Relaxed structures from a DFT study of these cases:
- an O vacancy with 2 N in place of 2 O beside it near the interface of amorphous HfO2 on amorphous InGa3Zn2O8
- an O vacancy near the interface of amorphous HfO2 on amorphous InGa3Zn2O8

They can include metastable forms and reference structures, such as a clean host or a free molecule. Learned potentials proposed many of the starting structures, and made any amorphous part.

A periodic cell (Ga30Hf40In10N2O157Zn20, charge +4, net moment 2 μB), relaxed in HSE06:
259
Lattice="11 0 0 0 11 0 0 0 25.96" pbc="T T T"
Ga 0.871 4.923 0.188
O 0.609 1.441 0.495
Ga 1.84 9.388 0.577
O 4.551 5.753 0.745
O 4.438 10.956 0.65
O 0.605 8.046 0.792
O 3.48 8.476 0.923
Zn 4.848 1.873 0.952
O 10.281 5.877 0.963
In 9.698 2.432 1.059
O 7.726 9.965 1.328
O 1.855 5.603 1.652
O 7.247 5.862 1.716
Zn 7.305 0.837 1.773
Zn 7.148 7.967 1.787
In 9.787 9.852 1.899
O 0.999 10.373 1.944
O 3.208 1.974 2.083
Zn 5.749 4.587 2.054
Ga 4.57 9.781 2.112
Ga 1.425 1.329 2.195
O 6.24 2.625 2.161
Zn 2.707 3.857 2.317
Ga 0.501 6.825 2.288
In 3.483 6.819 2.438
O 9.126 7.826 2.36
O 9.349 0.888 2.515
O 8.935 3.688 2.528
Ga 8.961 5.556 2.544
O 0.857 3.151 2.603
O 5.311 8.096 2.824
O 5.827 0.052 3.051
O 1.704 7.88 3.214
O 4.155 4.791 3.3
O 3.351 10.209 3.428
Zn 4.124 1.055 3.639
Zn 7.571 2.913 3.626
O 10.64 5.785 3.573
Ga 1.517 9.704 3.71
O 1.157 0.742 4.065
Ga 0.362 4.157 4.075
O 10.295 9.658 4.084
O 8.211 6.038 4.284
In 10.074 0.811 4.549
In 9.088 7.923 4.517
Ga 6.761 10.626 4.554
O 3.668 6.92 4.696
Ga 5.543 7.825 4.676
O 7.146 8.862 4.732
O 8.036 0.929 5.039
O 10.344 2.96 5.073
Ga 3.645 5.045 5.087
O 3.699 2.041 5.18
O 6.693 3.571 5.153
O 1.82 4.69 5.166
Ga 7.325 5.202 5.62
O 1.689 9.408 5.587
O 5.929 6.375 5.732
In 1.98 1.187 5.933
Ga 2.817 8.036 5.881
O 5.861 0.218 6.055
Zn 5.144 2.822 6.135
O 4.589 8.694 6.287
O 9.827 7.763 6.47
O 10.797 0.284 6.614
Zn -0.001 9.285 6.568
Ga 7.442 1.072 6.841
O 4.099 4.447 6.822
Ga 10.482 3.222 6.872
Zn 1.625 5.234 7.076
Ga 4.718 10.329 7.157
O 1.19 2.584 7.263
O 8.124 5.189 7.309
O 2.105 7.162 7.317
O 3.04 0.091 7.408
O 10.763 4.933 7.436
Zn 5.605 7.258 7.386
O 6.312 2.3 7.644
Ga 9.568 6.354 7.61
O 9.106 2.236 7.653
O 8.248 10.705 7.877
Ga 9.892 0.503 8.254
O 7.148 7.696 8.429
In 7.716 3.59 8.685
Ga 4.305 4.602 8.716
O 0.306 9.704 8.687
O 5.694 10.398 8.722
O 4.519 6.556 8.831
Ga 2.105 10.228 8.761
Zn 1.978 2.288 8.905
Ga 7.374 9.421 8.966
Ga 2.772 7.216 9.066
O 2.402 5.223 9.16
O 3.423 9.051 9.233
Zn 5.475 1.49 9.315
O 3.839 2.85 9.406
O 10.027 6.861 9.357
O 6.048 4.606 9.563
O 2.013 0.548 10.011
Ga 10.672 8.506 10.025
O 9.913 0.921 10.092
O 7.174 2.006 10.146
In 6.336 6.642 10.142
O 8.865 9.295 10.263
O 1.476 7.646 10.379
O 8.778 4.154 10.48
Ga 4.629 9.858 10.481
O 1.124 2.89 10.592
Ga 1.489 4.706 10.63
O 6.211 8.87 10.74
Ga 9.5 5.826 10.845
O 4.755 0.623 10.914
Zn 0.478 0.189 11.074
Ga 8.323 0.957 11.074
In 3.228 1.974 11.312
O 8.07 6.83 11.405
Zn 7.127 3.511 11.522
O 4.958 6.636 11.712
N 0.03 5.184 11.77
Ga 7.82 8.792 11.763
In 10.389 2.952 11.915
O 0.219 9.264 11.882
O 2.8 4.247 12.096
Ga 1.929 8.305 12.085
O 3.635 9.197 12.104
O 7.761 10.737 12.324
O 8.445 2.23 12.539
Ga 4.376 5.146 12.475
O 5.75 3.953 12.73
O 0.056 1.01 12.756
Zn 5.311 8.116 12.899
O 2.385 6.729 12.974
O 2.949 1.011 13.065
O 7.169 8.37 13.425
Zn 10.288 10.274 13.426
Hf 1.26 5.061 13.466
O 0.665 3.226 13.781
Zn 3.446 10.189 13.782
Hf 7.391 0.818 14.113
O 9.783 6.753 14.066
Hf 1.514 1.446 14.358
O 4.322 5.45 14.374
O 2.011 8.761 14.392
N 10.161 5.667 14.473
Zn 7.723 6.944 14.476
O 5.774 2.134 14.732
O 8.832 10.664 14.807
Hf 5.752 4.114 14.88
O 7.556 5.006 14.875
Hf 3.175 7.148 14.891
O 4.824 8.282 14.853
O 0.369 10.753 15.037
O 5.978 10.729 15.241
O 8.561 2.2 15.3
O 1.671 5.719 15.357
O 2.99 2.607 15.474
O 2.99 10.94 15.541
Hf 9.178 4.044 15.789
Hf 4.552 1.159 16.099
O 0.464 1.976 16.07
Hf 9.865 0.804 16.198
O 7.697 7.603 16.322
Hf 1.355 9.488 16.298
Hf 6.114 8.988 16.459
O 10.841 7.941 16.669
O 2.571 7.724 16.757
O 5.618 4.163 16.902
O 10.952 4.298 16.891
Hf 1.855 3.056 17.163
Hf 0.902 6.27 17.22
O 8.391 4.508 17.445
O 5.313 7.302 17.5
O 10.298 10.351 17.537
O 5.923 1.325 17.584
O 7.561 9.819 17.741
Hf 9.104 8.462 17.774
O 9.476 1.882 17.919
O 3.507 1.999 17.88
Hf 6.748 5.843 17.854
O 2.208 10.114 17.948
O 4.976 9.806 17.953
O 2.208 4.878 18.097
Hf 3.623 8.219 18.546
O 1.057 1.948 18.662
Hf 5.312 2.969 18.786
O 8.18 6.933 18.792
Hf 10.139 3.703 18.919
O 10.757 5.786 18.89
O 1.609 7.551 19.032
Hf 6.384 0.039 19.215
Hf 10.062 0.475 19.309
Hf 2.665 0.601 19.359
O 5.984 4.933 19.388
O 10.114 8.46 19.535
O 6.909 2.203 19.779
O 3.796 6.586 19.765
O 4.639 1.003 19.963
Hf 1.772 5.688 20.044
O 8.794 4.533 20.086
O 3.256 9.525 20.148
O 8.343 10.843 20.091
O 0.777 10.855 20.186
O 4.229 3.497 20.433
O 0.665 3.985 20.381
O 9.875 2.138 20.49
Hf 9.459 6.498 20.467
Hf 0.916 8.839 20.593
O 6.146 9.796 20.909
O 2.378 1.681 21.167
Hf 4.741 5.381 21.222
Hf 7.666 3.294 21.327
O 0.407 6.832 21.302
O 8.116 7.715 21.364
Hf 0.568 2.334 21.606
O 2.656 5.612 21.819
Hf 8.084 9.659 21.82
O 6.651 4.937 21.939
Hf 4.382 9.098 21.907
O 10.292 9.534 21.916
Hf 4.241 2.071 22.027
O 5.321 7.224 22.046
O 2.291 8.475 22.155
O 9.125 5.616 22.375
O 4.249 0.018 22.535
O 6.268 2.19 22.485
O 4.274 4.015 22.909
Hf 7.251 6.692 22.949
O 8.735 2.839 22.971
Hf 1.66 6.819 23.143
O 0.52 3.506 23.192
O 0.438 0.977 23.282
O 7.224 8.727 23.491
O 8.681 10.782 23.483
Hf 10.652 10.193 23.757
Hf 9.663 4.434 23.921
O 3.194 1.775 24.049
O 0.337 8.259 23.977
O 4.282 8.964 24.037
Hf 7.136 2.21 24.41
O 3.138 6.39 24.435
O 0.328 5.841 24.52
O 5.828 5.976 24.475
O 6.108 0.344 24.645
Hf 3.959 10.912 24.579
Hf 1.296 2.212 24.736
O 8.566 6.499 24.656
Hf 4.172 4.507 24.806
O 1.958 10.401 25.027
O 8.069 3.917 25.106
Hf 7.513 9.985 25.169
O 5.458 3.03 25.396
Hf 10.206 7.412 25.421
Hf 4.677 7.491 25.373
O 9.609 9.434 25.507
O 10.7 3.543 25.566
O 2.361 3.856 25.559
Zn 7.253 5.505 25.81
O 8.213 1.269 25.899
O 6.362 8.372 25.948

A periodic cell (Ga30Hf40In10N2O157Zn20, charge +3, net moment 1 μB), relaxed in HSE06:
259
Lattice="11 0 0 0 11 0 0 0 25.96" pbc="T T T"
O 6.364 8.358 -0.001
Ga 0.902 4.92 0.166
O 0.656 1.461 0.492
Ga 1.864 9.396 0.576
O 4.429 10.956 0.647
O 4.573 5.757 0.749
O 0.559 8.113 0.832
O 10.336 5.887 0.932
O 3.493 8.473 0.91
Zn 4.887 1.865 0.972
In 9.733 2.444 1.078
O 7.77 9.942 1.329
O 1.901 5.614 1.616
O 7.264 5.855 1.738
Zn 7.362 0.827 1.789
Zn 7.16 7.962 1.801
In 9.832 9.802 1.881
O 1.069 10.401 1.94
O 3.253 1.991 2.104
Zn 5.771 4.578 2.055
Ga 4.592 9.793 2.116
Ga 1.47 1.343 2.2
O 6.27 2.636 2.19
Zn 2.745 3.875 2.318
Ga 0.553 6.821 2.271
O 9.101 7.766 2.406
O 9.4 0.873 2.492
O 8.955 3.712 2.528
In 3.531 6.823 2.453
O 0.903 3.172 2.613
Ga 8.982 5.589 2.59
O 5.34 8.108 2.835
O 5.858 0.059 3.036
O 1.765 7.878 3.187
O 4.178 4.809 3.324
O 3.394 10.208 3.451
O 10.695 5.794 3.556
Zn 4.142 1.063 3.676
Zn 7.617 2.921 3.66
Ga 1.545 9.704 3.701
O 10.341 9.64 4.006
O 1.204 0.759 4.065
Ga 0.412 4.175 4.093
O 8.299 6.004 4.379
In 10.123 0.798 4.523
In 9.127 7.938 4.556
Ga 6.784 10.648 4.553
O 3.736 6.943 4.729
Ga 5.592 7.837 4.695
O 7.183 8.89 4.739
O 8.063 0.968 4.984
O 10.355 2.99 5.054
Ga 3.675 5.061 5.123
O 3.72 2.045 5.222
O 1.846 4.755 5.214
O 6.789 3.525 5.255
O 1.714 9.397 5.558
Ga 7.38 5.18 5.709
O 6.026 6.411 5.756
Ga 2.904 8.097 5.898
O 5.859 0.285 6.029
In 2 1.163 5.978
Zn 5.167 2.818 6.2
O 4.672 8.719 6.322
O 10.865 0.224 6.54
O 9.806 7.826 6.529
Zn 0.16 9.192 6.728
Ga 7.441 1.181 6.779
Ga 10.515 3.323 6.849
O 4.259 4.488 6.813
Zn 1.624 5.357 7.122
O 1.175 2.594 7.211
Ga 4.749 10.374 7.171
O 3.047 0.025 7.429
O 10.735 5.059 7.37
Zn 5.7 7.249 7.42
O 2.165 7.288 7.351
O 8.085 5.223 7.46
O 9.101 2.322 7.586
Ga 9.522 6.434 7.688
O 8.256 10.726 7.692
O 6.336 2.293 7.758
Ga 9.89 0.599 8.043
O 7.175 7.734 8.531
Ga 4.301 4.573 8.737
O 0.471 9.508 8.735
O 5.731 10.404 8.73
In 7.747 3.56 8.837
Ga 7.369 9.502 8.815
Zn 1.946 2.659 8.936
O 4.606 6.577 8.882
Ga 2.107 10.404 8.928
O 2.474 5.202 8.971
Ga 2.871 7.286 9.08
Zn 5.544 1.333 9.403
O 3.903 2.823 9.391
O 9.998 7.059 9.433
O 3.328 9.129 9.455
O 6.022 4.507 9.742
O 10.024 0.638 9.809
O 1.947 0.894 9.936
N 0.574 3.655 10.019
Ga 10.431 8.809 10.109
O 7.383 1.837 10.257
In 6.215 6.648 10.276
O 8.593 9.529 10.339
O 8.662 4.337 10.635
Ga 1.403 5.299 10.622
O 1.821 7.155 10.617
Ga 8.512 0.465 10.945
Ga 9.357 6.023 10.863
Ga 4.426 9.774 10.854
O 4.679 0.583 11.034
O 0.084 2.95 11.014
O 5.912 8.706 11.016
Zn 0.475 0.972 11.174
In 3.374 2.174 11.418
O 7.955 7.015 11.421
Zn 6.366 3.209 11.455
O 2.432 4.207 11.792
O 10.848 5.791 11.909
O 0.1 9.033 11.892
O 5.136 6.184 12.012
Ga 7.493 8.823 11.979
In 9.336 3.038 12.208
O 9.815 0.901 12.333
Ga 1.824 8.143 12.326
O 3.332 9.264 12.313
O 7.451 10.685 12.367
O 1.904 1.35 12.631
O 4.815 3.348 12.63
Ga 3.865 5.018 12.575
O 7.468 2.544 12.959
O 2.322 6.417 13.101
Zn 10.205 10.211 13.337
Zn 5.92 6.973 13.523
Hf 0.483 5.255 13.748
O 7.444 8.114 13.734
O 10.412 3.599 13.872
Zn 4.196 9.623 13.987
Hf 7.327 0.801 14.111
O 4.375 5.283 14.433
Hf 1.882 1.064 14.528
O 1.747 8.338 14.467
Zn 8.665 7.066 14.74
O 7.366 4.866 14.802
O 8.823 10.601 14.813
O 5.707 1.837 14.949
Hf 5.681 3.825 14.892
O 4.791 7.951 14.873
O 0.394 10.611 14.912
Hf 3.064 6.823 14.987
O 5.886 10.423 15.046
N 10.162 5.945 15.104
O 3.125 10.678 15.228
O 8.545 2.109 15.33
O 1.758 5.233 15.384
O 3.123 2.314 15.518
Hf 9.101 4.097 15.583
O 0.585 1.913 15.81
Hf 9.904 0.805 16.085
Hf 4.607 0.78 16.312
Hf 1.171 9.244 16.295
Hf 6.136 8.836 16.417
O 7.753 7.506 16.452
O 2.382 7.507 16.782
O 10.717 7.915 16.809
O 5.584 4.046 16.881
O 10.87 4.001 16.921
Hf 0.526 6.003 16.919
Hf 1.851 2.968 17.119
O 8.402 4.501 17.414
O 5.307 7.294 17.52
O 4.75 9.875 17.48
O 10.245 10.309 17.466
O 6.044 1.239 17.651
Hf 6.804 5.774 17.799
O 2.178 10.071 17.796
O 9.497 1.794 17.876
O 3.545 1.902 17.916
Hf 9.018 8.45 17.906
O 7.407 9.726 17.857
O 2.063 4.806 18.005
O 1.069 1.781 18.55
Hf 3.547 8.195 18.453
Hf 5.342 2.92 18.768
Hf 10.046 3.639 18.84
O 10.7 5.783 18.808
O 8.102 6.889 18.895
Hf 10.189 0.45 19.232
O 1.623 7.678 19.183
Hf 6.552 0.116 19.333
Hf 2.729 0.497 19.339
O 5.993 4.875 19.336
O 3.759 6.486 19.609
O 10.048 8.431 19.625
O 6.976 2.192 19.82
Hf 1.732 5.716 19.877
O 4.716 0.984 19.98
O 3.509 9.537 20.025
O 8.762 4.489 20.069
O 0.866 10.748 20.143
O 8.468 10.827 20.106
O 0.642 3.97 20.286
O 9.946 2.082 20.445
O 4.258 3.459 20.408
Hf 9.432 6.425 20.472
Hf 0.827 8.783 20.674
O 6.244 9.826 20.956
O 2.394 1.654 21.095
Hf 4.694 5.371 21.125
O 0.348 6.766 21.329
Hf 7.658 3.337 21.375
O 8.175 7.691 21.435
Hf 0.605 2.383 21.55
O 2.632 5.595 21.694
O 6.585 4.942 21.922
Hf 4.437 9.096 21.865
Hf 8.152 9.647 21.864
Hf 4.251 2.055 22.001
O 5.317 7.216 21.979
O 10.305 9.536 21.988
O 2.348 8.443 22.081
O 9.037 5.503 22.358
O 4.26 0.007 22.522
O 6.262 2.195 22.509
O 4.234 4.007 22.878
Hf 7.225 6.67 22.941
O 8.738 2.805 22.989
Hf 1.699 6.777 23.077
O 0.523 3.514 23.169
O 0.458 0.986 23.264
O 7.22 8.718 23.502
O 8.705 10.78 23.527
Hf 10.709 10.207 23.808
Hf 9.669 4.411 23.923
O 3.204 1.758 24.031
O 0.421 8.258 23.974
O 4.298 8.953 24.023
Hf 7.15 2.193 24.425
O 3.17 6.366 24.387
O 0.357 5.828 24.477
O 5.843 5.968 24.476
O 8.596 6.503 24.635
Hf 3.974 10.898 24.564
O 6.121 0.325 24.658
Hf 1.313 2.212 24.711
Hf 4.195 4.491 24.77
O 1.951 10.394 25.007
O 8.066 3.922 25.102
Hf 7.529 9.963 25.173
O 5.468 3.015 25.395
Hf 10.255 7.392 25.384
Hf 4.68 7.483 25.37
O 2.382 3.857 25.527
O 9.633 9.411 25.501
O 10.716 3.541 25.561
Zn 7.288 5.525 25.823
O 8.229 1.28 25.924

A periodic cell (Ga30Hf40In10N2O157Zn20, charge +2), relaxed in HSE06:
259
Lattice="11 0 0 0 11 0 0 0 25.96" pbc="T T T"
O 6.274 8.416 0.011
Ga 0.847 4.931 0.15
O 0.617 1.462 0.514
Ga 1.804 9.418 0.581
O 4.392 10.965 0.664
O 4.51 5.767 0.762
O 10.271 5.894 0.938
O 0.472 8.16 0.861
O 3.421 8.48 0.924
Zn 4.842 1.874 0.954
In 9.727 2.446 1.093
O 7.733 9.969 1.311
O 1.827 5.627 1.611
O 7.207 5.855 1.714
Zn 7.322 0.842 1.762
Zn 7.109 7.972 1.776
In 9.794 9.822 1.87
Zn 5.711 4.588 2.041
O 1.028 10.414 1.966
O 3.206 1.993 2.101
Ga 4.543 9.786 2.114
Ga 1.432 1.335 2.219
O 6.224 2.633 2.159
Zn 2.676 3.877 2.283
Ga 0.484 6.831 2.273
In 3.463 6.822 2.449
O 9.053 7.794 2.368
O 9.354 0.88 2.511
O 8.922 3.717 2.52
Ga 8.931 5.593 2.54
O 0.839 3.159 2.61
O 5.276 8.101 2.831
O 5.819 0.057 3.033
O 1.698 7.878 3.196
O 4.113 4.793 3.299
O 3.35 10.209 3.456
Zn 7.555 2.942 3.61
O 10.629 5.793 3.557
Zn 4.119 1.061 3.653
Ga 1.51 9.697 3.719
O 10.292 9.643 4.028
O 1.154 0.746 4.093
Ga 0.341 4.166 4.087
O 8.204 6.032 4.292
In 10.068 0.788 4.549
In 9.068 7.93 4.513
Ga 6.744 10.621 4.538
O 3.64 6.913 4.709
Ga 5.513 7.829 4.689
O 7.124 8.856 4.716
O 8.03 0.9 5.037
O 10.318 2.952 5.058
O 6.657 3.577 5.132
Ga 3.606 5.036 5.093
O 3.685 2.035 5.198
O 1.785 4.69 5.189
Ga 7.301 5.198 5.614
O 1.66 9.365 5.585
O 5.915 6.379 5.732
Ga 2.802 8.017 5.919
O 5.845 0.188 6.045
In 1.974 1.17 5.965
Zn 5.122 2.83 6.158
O 4.577 8.672 6.299
O 9.811 7.768 6.448
O 10.783 0.255 6.611
Zn 0.013 9.255 6.637
Ga 7.431 1.028 6.84
O 4.08 4.461 6.821
Ga 10.462 3.215 6.86
Zn 1.625 5.207 7.146
Ga 4.721 10.304 7.175
O 1.161 2.568 7.271
O 8.104 5.183 7.292
O 3.028 0.032 7.398
O 10.738 4.936 7.38
O 2.094 7.153 7.359
Zn 5.585 7.222 7.408
O 9.093 2.216 7.629
O 6.316 2.275 7.613
Ga 9.549 6.354 7.584
O 8.245 10.67 7.876
Ga 9.876 0.5 8.247
O 7.136 7.679 8.429
In 7.684 3.569 8.654
Ga 4.267 4.556 8.749
O 0.343 9.67 8.688
O 5.701 10.396 8.725
Ga 2.133 10.207 8.802
Zn 1.947 2.305 8.93
O 4.507 6.531 8.858
Ga 7.369 9.395 8.999
Ga 2.76 7.184 9.118
O 2.386 5.189 9.191
Zn 5.476 1.434 9.316
O 3.858 2.748 9.269
O 10.047 6.898 9.294
O 3.447 9.025 9.265
O 6.024 4.576 9.559
O 2.023 0.544 10.02
O 9.919 0.894 10.07
O 7.186 1.964 10.113
Ga 10.705 8.506 10.053
In 6.317 6.615 10.16
O 8.888 9.281 10.281
O 8.784 4.159 10.381
O 1.49 7.649 10.44
O 1.11 2.887 10.595
Ga 4.623 9.8 10.567
O 6.239 8.849 10.736
Ga 1.6 4.682 10.799
Ga 9.517 5.835 10.753
O 4.767 0.579 10.959
Zn 0.493 0.224 11.095
Ga 8.338 0.934 11.083
In 3.282 1.971 11.307
O 8.08 6.807 11.344
Zn 7.191 3.485 11.486
N 0.005 5.213 11.7
In 10.362 3.031 11.816
O 3.127 4.069 11.779
O 4.979 6.604 11.771
Ga 7.846 8.763 11.782
O 0.246 9.275 11.917
O 3.66 9.116 12.147
Ga 1.932 8.236 12.2
O 7.707 10.719 12.306
O 8.484 2.238 12.481
Ga 4.465 5.047 12.491
O 10.961 1.048 12.739
O 5.921 3.949 12.763
O 2.805 0.96 13.035
O 2.254 6.549 13.021
Zn 5.435 7.979 13.028
O 7.307 8.264 13.458
Zn 10.395 10.249 13.466
O 0.744 3.439 13.55
Hf 0.654 5.409 13.737
Zn 3.383 10.204 13.733
Hf 7.371 0.725 14.13
Hf 1.37 1.663 14.218
O 9.985 6.508 14.257
O 2.007 8.649 14.306
O 4.46 5.367 14.377
Zn 8.077 6.854 14.495
O 5.676 2.045 14.704
O 8.924 10.595 14.74
Hf 5.897 4.037 14.878
Hf 3.222 6.987 14.876
O 4.89 8.122 14.898
O 7.689 4.882 14.97
O 0.526 10.869 15.102
O 8.399 2.062 15.327
O 6.083 10.646 15.276
O 1.903 5.521 15.439
N 10.307 5.605 15.365
O 2.837 2.361 15.518
O 3.274 10.604 15.607
O 0.114 2.265 15.791
Hf 9.25 3.865 15.959
Hf 4.549 1.056 16.116
Hf 9.85 0.77 16.154
O 7.743 7.55 16.34
Hf 1.481 9.448 16.253
Hf 6.141 8.888 16.46
O 2.616 7.688 16.717
O 10.917 8.008 16.684
O 5.671 4.115 16.914
Hf 0.716 6.143 17.024
Hf 1.803 3.024 17.172
O 10.981 4.14 17.172
O 5.351 7.249 17.54
O 10.266 10.346 17.525
O 5.939 1.283 17.585
O 8.428 4.415 17.623
O 7.581 9.77 17.745
Hf 9.14 8.444 17.758
O 9.467 1.867 17.898
O 3.534 2.008 17.892
Hf 6.809 5.798 17.856
O 2.239 10.082 17.948
O 5.013 9.754 17.98
O 2.191 4.841 18.077
O 1.062 1.758 18.52
Hf 3.629 8.182 18.517
Hf 5.326 2.95 18.754
O 8.207 6.923 18.813
O 10.753 5.826 18.927
Hf 10.064 3.698 19.001
O 1.641 7.614 19.094
Hf 6.395 10.995 19.183
Hf 10.08 0.441 19.266
Hf 2.699 0.55 19.336
O 6.029 4.909 19.408
O 10.107 8.495 19.554
O 3.798 6.532 19.713
O 6.922 2.207 19.775
Hf 1.754 5.699 19.939
O 4.659 0.983 19.965
O 8.343 10.843 20.081
O 3.285 9.521 20.152
O 0.788 10.852 20.208
O 0.696 3.934 20.349
O 8.814 4.576 20.255
O 4.272 3.48 20.435
O 9.909 2.099 20.465
Hf 9.459 6.552 20.497
Hf 0.935 8.838 20.583
O 6.139 9.799 20.905
O 2.389 1.67 21.13
Hf 4.709 5.385 21.197
Hf 7.57 3.323 21.322
O 0.386 6.85 21.322
O 8.076 7.742 21.38
Hf 0.582 2.303 21.577
O 2.63 5.619 21.761
Hf 8.064 9.69 21.807
Hf 4.385 9.109 21.9
O 10.253 9.533 21.935
Hf 4.235 2.064 22.003
O 6.611 4.967 21.985
O 5.28 7.231 22.038
O 2.294 8.483 22.162
O 4.258 0.026 22.55
O 6.24 2.194 22.518
O 9.106 5.727 22.498
O 8.722 2.832 22.914
O 4.227 4.009 22.902
Hf 7.211 6.735 22.973
Hf 1.643 6.819 23.095
O 0.525 3.484 23.173
O 0.428 0.973 23.282
O 7.112 8.789 23.463
O 8.644 10.802 23.488
Hf 10.627 10.197 23.748
Hf 9.69 4.377 23.848
O 0.359 8.277 23.997
O 4.235 8.972 24.048
O 3.182 1.775 24.054
Hf 7.128 2.24 24.42
O 3.101 6.375 24.427
O 0.291 5.844 24.491
O 5.777 5.993 24.489
Hf 3.948 10.917 24.584
O 6.097 0.372 24.697
Hf 1.293 2.19 24.736
O 8.435 6.743 24.746
Hf 4.149 4.512 24.785
O 8.049 4 25.009
O 1.937 10.44 25.038
Hf 7.484 9.97 25.149
O 5.452 3.055 25.407
Hf 10.184 7.419 25.397
Hf 4.617 7.496 25.377
O 10.679 3.541 25.549
O 9.585 9.463 25.482
O 2.341 3.853 25.557
Zn 7.244 5.546 25.8
O 8.217 1.353 25.919
